Relaxed point defects in ZnIn2SnO6 (R3)

Each is one defect in a periodic cell, named by the atoms that it adds and removes. Nearby atoms may have rearranged, and its site needn't be the most stable one. Unless it was free, the lattice is the bulk crystal's, which may come from another functional.

Cu in place of one In atom (CuIn11O36Sn6Zn6, charge -2), loosely relaxed in r2SCAN:
60
Lattice="-2.6992 7.7919 -4.7756 -5.3984 6.2335 4.7756 5.3984 6.2335 4.7756" pbc="T T T"
Zn -2.696 7.792 -4.518
O -3.467 9.301 -3.26
Sn -2.706 10.793 -2.19
Cu -2.682 7.803 -0.882
O 0.748 7.643 -0.788
O 1.099 10.815 -0.836
O -4.303 10.853 -0.768
O -1.965 12.323 -0.795
O -1.583 6.172 -0.74
O -1.87 9.59 -0.72
Zn -2.691 4.694 0.002
Zn -5.385 9.34 -0.007
Zn -0.028 9.335 -0.028
In -0.015 6.202 0.827
In -2.681 10.948 0.844
In 2.695 10.891 0.801
O 1.781 12.599 1.502
O -6.394 13.937 1.498
O 1.799 3.291 1.644
O -3.443 6.126 1.643
O 1.954 6.134 1.623
O -0.885 7.981 1.64
O 1.635 9.236 1.61
O -3.763 9.293 1.649
O -6.153 10.814 1.641
O -3.638 12.66 1.639
O -1.052 13.944 1.628
O -3.414 15.498 1.602
O -1.044 4.544 1.668
O -0.719 10.87 1.664
Sn -2.708 7.801 2.539
Sn 2.697 7.784 2.563
Sn -5.501 12.524 2.569
Sn 0.113 12.539 2.575
Sn -2.693 17.15 2.559
In 0 9.383 3.132
In -2.702 13.999 3.134
In -2.691 4.68 3.174
In 2.691 4.666 3.168
In -5.401 9.359 3.172
O -1.821 6.466 3.939
O 3.537 6.445 3.964
O -4.282 7.735 3.961
O 1.1 7.753 3.978
O -1.95 9.21 3.975
O 3.421 9.217 3.952
O -4.555 11.13 3.98
O 0.861 11.118 3.993
O -1.58 12.41 3.98
O 0.746 13.866 4.039
O -1.859 15.779 3.972
O -1.958 18.543 3.965
Zn 0.006 6.239 4.771
Zn -2.704 10.922 4.769
In -2.688 7.801 5.573
In 2.697 7.807 5.581
In -0.004 12.475 5.594
O 1.797 9.545 6.395
O -1.07 10.815 6.389
O -0.906 14.219 6.407

Cu in place of one In atom (CuIn11O36Sn6Zn6, atomic moments summing to 1.9 μB), loosely relaxed in r2SCAN:
60
Lattice="-2.6992 7.7919 -4.7756 -5.3984 6.2335 4.7756 5.3984 6.2335 4.7756" pbc="T T T"
Zn -2.696 7.796 -4.745
O -3.452 9.18 -3.102
Sn -2.71 10.851 -2.19
Cu -2.701 7.792 -1.76
O -1.666 6.3 -0.814
O 0.752 7.645 -0.768
O -1.923 9.437 -0.821
O 1.103 10.848 -0.764
O -4.291 10.857 -0.773
O -1.955 12.264 -0.768
Zn -2.688 4.729 -0.022
Zn -5.346 9.312 -0.022
Zn -0.055 9.333 -0.011
Zn -2.702 14.008 0.016
In -0.019 6.245 0.843
In -2.709 10.908 0.846
In 2.715 10.896 0.831
O -1.055 4.56 1.635
O 1.96 6.136 1.635
O -0.726 10.83 1.631
O -3.627 12.661 1.649
O -1.055 13.924 1.634
O -3.443 15.495 1.644
O 1.787 3.297 1.653
O -3.426 6.134 1.653
O -0.895 7.986 1.661
O -3.77 9.269 1.651
O 1.648 9.26 1.65
O -6.141 10.842 1.663
O 1.872 12.681 1.67
O -6.524 13.989 1.677
Sn -2.705 7.8 2.575
Sn 2.708 7.79 2.57
Sn -5.446 12.514 2.59
Sn 0.052 12.489 2.573
Sn -2.699 17.144 2.583
In -2.696 4.671 3.162
In 2.693 4.674 3.164
In -5.398 9.371 3.162
In 0.002 9.354 3.169
In -2.698 14.023 3.162
O 0.889 13.875 3.946
O -1.865 6.45 4.009
O 3.542 6.446 3.994
O -4.294 7.748 3.998
O 1.107 7.722 3.992
O -1.965 9.22 3.994
O 3.447 9.204 4.003
O 0.845 11.118 3.995
O -4.59 11.153 4.013
O -1.544 12.44 4.001
O -1.831 15.787 3.993
O -1.953 18.546 4.002
Zn -2.701 10.942 4.795
In -2.702 7.811 5.605
In 2.685 7.796 5.603
In 0.029 12.467 5.607
O 1.795 9.535 6.417
O -1.059 10.822 6.42
O -0.884 14.216 6.4

Cu in place of one In atom (CuIn11O36Sn6Zn6, charge +2), loosely relaxed in r2SCAN:
60
Lattice="-2.6992 7.7919 -4.7756 -5.3984 6.2335 4.7756 5.3984 6.2335 4.7756" pbc="T T T"
O -3.447 9.141 -3.084
Sn -2.729 10.871 -2.199
Cu -2.717 7.79 -1.835
O -1.766 6.341 -0.884
O -1.933 9.346 -0.892
O 0.719 7.64 -0.761
O -4.284 10.844 -0.783
O -1.964 12.226 -0.753
O 1.096 10.846 -0.737
Zn -2.709 4.707 0.015
Zn -5.345 9.311 0.002
Zn -0.052 9.334 0.031
Zn -2.727 14.001 0.039
In 2.725 10.882 0.828
In -0.004 6.258 0.871
In -2.742 10.919 0.866
O -1.079 4.577 1.622
O -3.437 6.127 1.646
O 1.975 6.123 1.624
O -3.786 9.265 1.632
O -0.745 10.804 1.616
O -1.071 13.908 1.638
O 1.762 3.3 1.654
O -0.907 7.988 1.652
O 1.638 9.263 1.651
O -6.141 10.851 1.663
O -3.643 12.675 1.656
O 1.875 12.715 1.683
O -6.587 13.989 1.696
O -3.468 15.485 1.656
Sn -2.719 7.799 2.568
Sn 2.703 7.788 2.559
Sn -5.447 12.513 2.596
Sn 0.02 12.464 2.562
Sn -2.701 17.131 2.582
In -2.708 4.666 3.172
In 2.684 4.664 3.17
In -0.008 9.345 3.19
In -5.407 9.372 3.16
In -2.714 14.03 3.184
O 0.968 13.908 3.879
O -1.893 6.45 4.026
O 3.53 6.446 3.99
O 1.09 7.694 3.978
O -4.305 7.752 3.999
O -1.993 9.242 3.983
O 3.442 9.195 4.014
O 0.84 11.131 3.987
O -4.64 11.167 4.03
O -1.525 12.458 4.011
O -1.816 15.785 3.992
O -1.967 18.536 4.006
Zn -2.718 10.952 4.813
In -2.714 7.836 5.596
In 2.649 7.775 5.592
In 0.014 12.434 5.626
O 1.794 9.531 6.405
O -1.075 10.8 6.428
O -0.877 14.216 6.38
Zn -0.009 12.469 9.485

Cu in place of one In atom (CuIn11O36Sn6Zn6, charge -4), loosely relaxed in r2SCAN:
60
Lattice="-2.6992 7.7919 -4.7756 -5.3984 6.2335 4.7756 5.3984 6.2335 4.7756" pbc="T T T"
Zn -2.694 7.793 -4.511
O -3.461 9.294 -3.252
Sn -2.705 10.785 -2.171
Cu -2.683 7.797 -0.884
O 0.743 7.643 -0.766
O 1.101 10.807 -0.817
O -1.97 12.324 -0.773
O -1.574 6.151 -0.721
O -1.855 9.598 -0.702
O -4.306 10.843 -0.748
Zn -2.687 4.689 0.031
Zn -5.382 9.339 0.03
Zn -0.028 9.336 0.016
Zn -2.694 14.028 0.029
In 2.696 10.889 0.822
In -0.017 6.198 0.852
In -2.679 10.946 0.87
O 1.78 12.608 1.504
O -6.404 13.934 1.51
O 1.96 6.119 1.634
O 1.626 9.237 1.619
O -1.057 13.936 1.641
O -3.41 15.482 1.614
O 1.8 3.294 1.656
O -1.048 4.535 1.681
O -3.439 6.109 1.656
O -0.877 7.988 1.655
O -3.772 9.296 1.666
O -6.153 10.811 1.659
O -0.709 10.861 1.677
O -3.64 12.666 1.653
Sn -2.709 7.796 2.544
Sn 2.697 7.781 2.567
Sn -5.504 12.526 2.589
Sn 0.117 12.537 2.588
Sn -2.692 17.143 2.566
In -2.688 4.676 3.201
In 2.69 4.662 3.195
In -5.402 9.361 3.202
In -0.002 9.38 3.166
In -2.703 13.995 3.164
O 3.547 6.445 3.979
O -1.819 6.464 3.956
O -4.288 7.723 3.976
O 1.101 7.744 3.995
O -1.961 9.209 3.993
O 3.416 9.212 3.968
O -4.548 11.13 4
O 0.869 11.12 4.01
O -1.582 12.399 3.997
O -1.852 15.779 3.992
O -1.961 18.541 3.983
O 0.727 13.871 4.052
Zn -2.704 10.921 4.799
In -2.688 7.799 5.594
In 2.696 7.799 5.602
In -0.005 12.474 5.614
O 1.808 9.548 6.409
O -1.074 10.81 6.4
O -0.897 14.231 6.418

Cu in place of one In atom (CuIn11O36Sn6Zn6, charge -1, atomic moments summing to 1 μB), loosely relaxed in r2SCAN:
60
Lattice="-2.6992 7.7919 -4.7756 -5.3984 6.2335 4.7756 5.3984 6.2335 4.7756" pbc="T T T"
Zn -2.679 7.825 -4.659
O -3.459 9.236 -3.178
Sn -2.709 10.826 -2.196
Cu -2.715 7.79 -1.656
O -1.586 6.233 -0.776
O 0.762 7.649 -0.782
O -1.934 9.437 -0.807
O -4.299 10.855 -0.774
O 1.093 10.852 -0.758
O -1.953 12.262 -0.776
Zn -2.683 4.74 -0.029
Zn -5.376 9.325 -0.02
Zn -0.067 9.322 -0.039
Zn -2.691 13.998 0.009
In -0.023 6.227 0.819
In -2.7 10.903 0.833
In 2.699 10.921 0.848
O -3.429 6.131 1.647
O 1.943 6.142 1.646
O -0.889 7.994 1.64
O -3.766 9.271 1.647
O 1.648 9.26 1.648
O -6.138 10.826 1.647
O -0.722 10.851 1.638
O -3.615 12.654 1.637
O -1.058 13.93 1.628
O -6.433 13.96 1.57
O -3.426 15.506 1.64
O 1.802 3.289 1.654
O -1.045 4.554 1.652
O 1.889 12.683 1.738
Sn -2.7 7.799 2.555
Sn 2.699 7.789 2.582
Sn -5.455 12.517 2.574
Sn 0.053 12.509 2.598
Sn -2.703 17.153 2.594
In -2.695 4.676 3.168
In 2.69 4.677 3.164
In -5.399 9.37 3.166
In 0.005 9.363 3.151
In -2.697 14.018 3.153
O 3.543 6.439 4
O -1.83 6.455 3.966
O -4.281 7.749 3.977
O 1.103 7.731 3.997
O -1.952 9.21 3.987
O 3.434 9.214 3.989
O -4.553 11.137 3.992
O 0.839 11.11 4.008
O -1.585 12.414 3.997
O 0.758 13.867 4.011
O -1.863 15.795 4.003
O -1.965 18.557 4.004
Zn -2.702 10.924 4.785
In -2.68 7.8 5.589
In 2.69 7.811 5.605
In 0.013 12.483 5.604
O 1.789 9.54 6.428
O -1.064 10.825 6.419
O -0.902 14.213 6.426

Cu in place of one In atom (CuIn11O36Sn6Zn6, charge +1, atomic moments summing to 0.9 μB), loosely relaxed in r2SCAN:
60
Lattice="-2.6992 7.7919 -4.7756 -5.3984 6.2335 4.7756 5.3984 6.2335 4.7756" pbc="T T T"
O -3.453 9.186 -3.128
Sn -2.724 10.855 -2.209
Cu -2.707 7.791 -1.802
O -1.946 9.332 -0.885
O -1.675 6.3 -0.823
O 0.745 7.652 -0.763
O -4.279 10.85 -0.776
O -1.953 12.217 -0.756
O 1.103 10.856 -0.729
Zn -2.689 4.727 -0.015
Zn -5.34 9.307 -0.021
Zn -0.05 9.331 0.017
Zn -2.706 13.998 0.027
In -0.01 6.249 0.849
In 2.735 10.894 0.837
In -2.734 10.924 0.866
O -1.061 4.571 1.633
O 1.968 6.132 1.634
O -3.769 9.269 1.637
O -0.732 10.822 1.617
O -1.058 13.916 1.634
O 1.784 3.292 1.664
O -3.426 6.134 1.654
O -0.891 7.995 1.653
O 1.652 9.271 1.656
O -6.13 10.853 1.663
O -3.632 12.678 1.654
O 1.907 12.726 1.734
O -6.548 13.993 1.681
O -3.45 15.495 1.656
Sn -2.701 7.802 2.569
Sn 2.714 7.79 2.565
Sn -5.445 12.52 2.6
Sn 0.033 12.481 2.578
Sn -2.697 17.142 2.589
In -2.697 4.669 3.166
In 2.691 4.67 3.166
In 0.006 9.348 3.183
In -5.398 9.378 3.16
In -2.701 14.032 3.175
O 0.927 13.894 3.914
O -1.867 6.449 4.014
O 3.541 6.44 3.994
O 1.104 7.702 3.986
O -4.288 7.758 3.993
O -1.968 9.228 3.989
O 3.445 9.204 4
O 0.841 11.127 3.991
O -4.591 11.16 4.016
O -1.532 12.453 4.01
O -1.82 15.791 3.997
O -1.96 18.547 4.014
Zn -5.393 6.256 4.749
Zn -2.702 10.945 4.804
In -2.7 7.821 5.599
In 2.671 7.795 5.596
In 0.03 12.452 5.621
O 1.793 9.537 6.418
O -1.063 10.813 6.426
O -0.873 14.216 6.391
